Relaxed crystal structures

Ga8SiO14 (Pmc21), relaxed in r2SCAN:
{"group": "Pmc2_1", "cell": {"a": 3.03, "b": 8.02, "c": 23.758}, "sites": [["Ga", "2a", 0, -0.0085, 0], ["Ga", "2a", 0, 0.065, 0.1308], ["Ga", "2a", 0, 0.1117, 0.797], ["Ga", "2a", 0, 0.4431, 0.6983], ["Ga", "2a", 0, 0.493, 0.8265], ["Ga", "2b", 0.5, 0.2714, 0.5848], ["Ga", "2b", 0.5, 0.2259, 0.2455], ["Ga", "2b", 0.5, 0.2507, 0.9126], ["Si", "2a", 0, 0.3642, 0.0298], ["O", "2a", 0, 0.1663, 0.8724], ["O", "2a", 0, 0.1567, 0.198], ["O", "2a", 0, 0.2112, 0.534], ["O", "2a", 0, 0.1784, 0.059], ["O", "2a", 0, 0.3284, 0.7671], ["O", "2a", 0, 0.3495, 0.6277], ["O", "2a", 0, 0.3061, 0.2914], ["O", "2a", 0, 0.3407, 0.9628], ["O", "2b", 0.5, 0.0001, 0.2791], ["O", "2b", 0.5, 0.0552, 0.619], ["O", "2b", 0.5, 0.0458, 0.963], ["O", "2b", 0.5, 0.4572, 0.8684], ["O", "2b", 0.5, 0.4344, 0.2005], ["O", "2b", 0.5, 0.4514, 0.0466]]}

Ga8GeO14 (Pmc21), relaxed in r2SCAN:
{"group": "Pmc2_1", "cell": {"a": 3.066, "b": 8.019, "c": 23.919}, "sites": [["Ga", "2a", 0, -0.0035, 0], ["Ga", "2a", 0, 0.0663, 0.1315], ["Ga", "2a", 0, 0.1024, 0.7955], ["Ga", "2a", 0, 0.4362, 0.6978], ["Ga", "2a", 0, 0.4847, 0.8241], ["Ga", "2b", 0.5, 0.2663, 0.5852], ["Ga", "2b", 0.5, 0.2338, 0.2444], ["Ga", "2b", 0.5, 0.243, 0.9095], ["Ge", "2a", 0, 0.3767, 0.0283], ["O", "2a", 0, 0.1563, 0.8707], ["O", "2a", 0, 0.1651, 0.1973], ["O", "2a", 0, 0.2036, 0.5351], ["O", "2a", 0, 0.1766, 0.0592], ["O", "2a", 0, 0.319, 0.7657], ["O", "2a", 0, 0.3421, 0.628], ["O", "2a", 0, 0.3136, 0.2899], ["O", "2a", 0, 0.3425, 0.9573], ["O", "2b", 0.5, 0.0079, 0.2781], ["O", "2b", 0.5, 0.0515, 0.6207], ["O", "2b", 0.5, 0.0491, 0.9633], ["O", "2b", 0.5, 0.4473, 0.8647], ["O", "2b", 0.5, 0.4433, 0.2006], ["O", "2b", 0.5, 0.4797, 0.048]]}

In8SiO14 (Pmc21), relaxed in r2SCAN:
{"group": "Pmc2_1", "cell": {"a": 3.31, "b": 8.345, "c": 25.092}, "sites": [["In", "2a", 0, 0.0249, 0], ["In", "2a", 0, 0.1104, 0.1286], ["In", "2a", 0, 0.1305, 0.7845], ["In", "2a", 0, 0.5148, 0.6865], ["In", "2a", 0, 0.5005, 0.8215], ["In", "2b", 0.5, 0.2652, 0.5782], ["In", "2b", 0.5, 0.1761, 0.2415], ["In", "2b", 0.5, 0.3067, 0.9115], ["Si", "2a", 0, 0.4089, 0.0256], ["O", "2a", 0, 0.2549, 0.8593], ["O", "2a", 0, 0.0384, 0.208], ["O", "2a", 0, 0.2034, 0.5274], ["O", "2a", 0, 0.2358, 0.0547], ["O", "2a", 0, 0.3544, 0.7504], ["O", "2a", 0, 0.3686, 0.6212], ["O", "2a", 0, 0.3289, 0.2604], ["O", "2a", 0, 0.3903, 0.9619], ["O", "2b", 0.5, 0.0037, 0.3015], ["O", "2b", 0.5, 0.0137, 0.5997], ["O", "2b", 0.5, 0.0904, 0.9578], ["O", "2b", 0.5, 0.5323, 0.8672], ["O", "2b", 0.5, 0.3212, 0.1664], ["O", "2b", 0.5, 0.4834, 0.0381]]}

Al8GeO14 (Pmc21), relaxed in r2SCAN:
{"group": "Pmc2_1", "cell": {"a": 2.967, "b": 7.724, "c": 23.144}, "sites": [["Al", "2a", 0, 0.0022, 0], ["Al", "2a", 0, 0.0662, 0.1314], ["Al", "2a", 0, 0.0954, 0.7947], ["Al", "2a", 0, 0.4338, 0.6983], ["Al", "2a", 0, 0.475, 0.8227], ["Al", "2b", 0.5, 0.2603, 0.5869], ["Al", "2b", 0.5, 0.2392, 0.2432], ["Al", "2b", 0.5, 0.2381, 0.9078], ["Ge", "2a", 0, 0.3848, 0.0278], ["O", "2a", 0, 0.1513, 0.8691], ["O", "2a", 0, 0.1685, 0.1958], ["O", "2a", 0, 0.1933, 0.5366], ["O", "2a", 0, 0.1772, 0.0598], ["O", "2a", 0, 0.3104, 0.7643], ["O", "2a", 0, 0.3362, 0.63], ["O", "2a", 0, 0.3253, 0.2882], ["O", "2a", 0, 0.3424, 0.9551], ["O", "2b", 0.5, 0.0143, 0.2785], ["O", "2b", 0.5, 0.0472, 0.6221], ["O", "2b", 0.5, 0.0514, 0.964], ["O", "2b", 0.5, 0.4385, 0.8618], ["O", "2b", 0.5, 0.4504, 0.2008], ["O", "2b", 0.5, 0.4962, 0.0485]]}
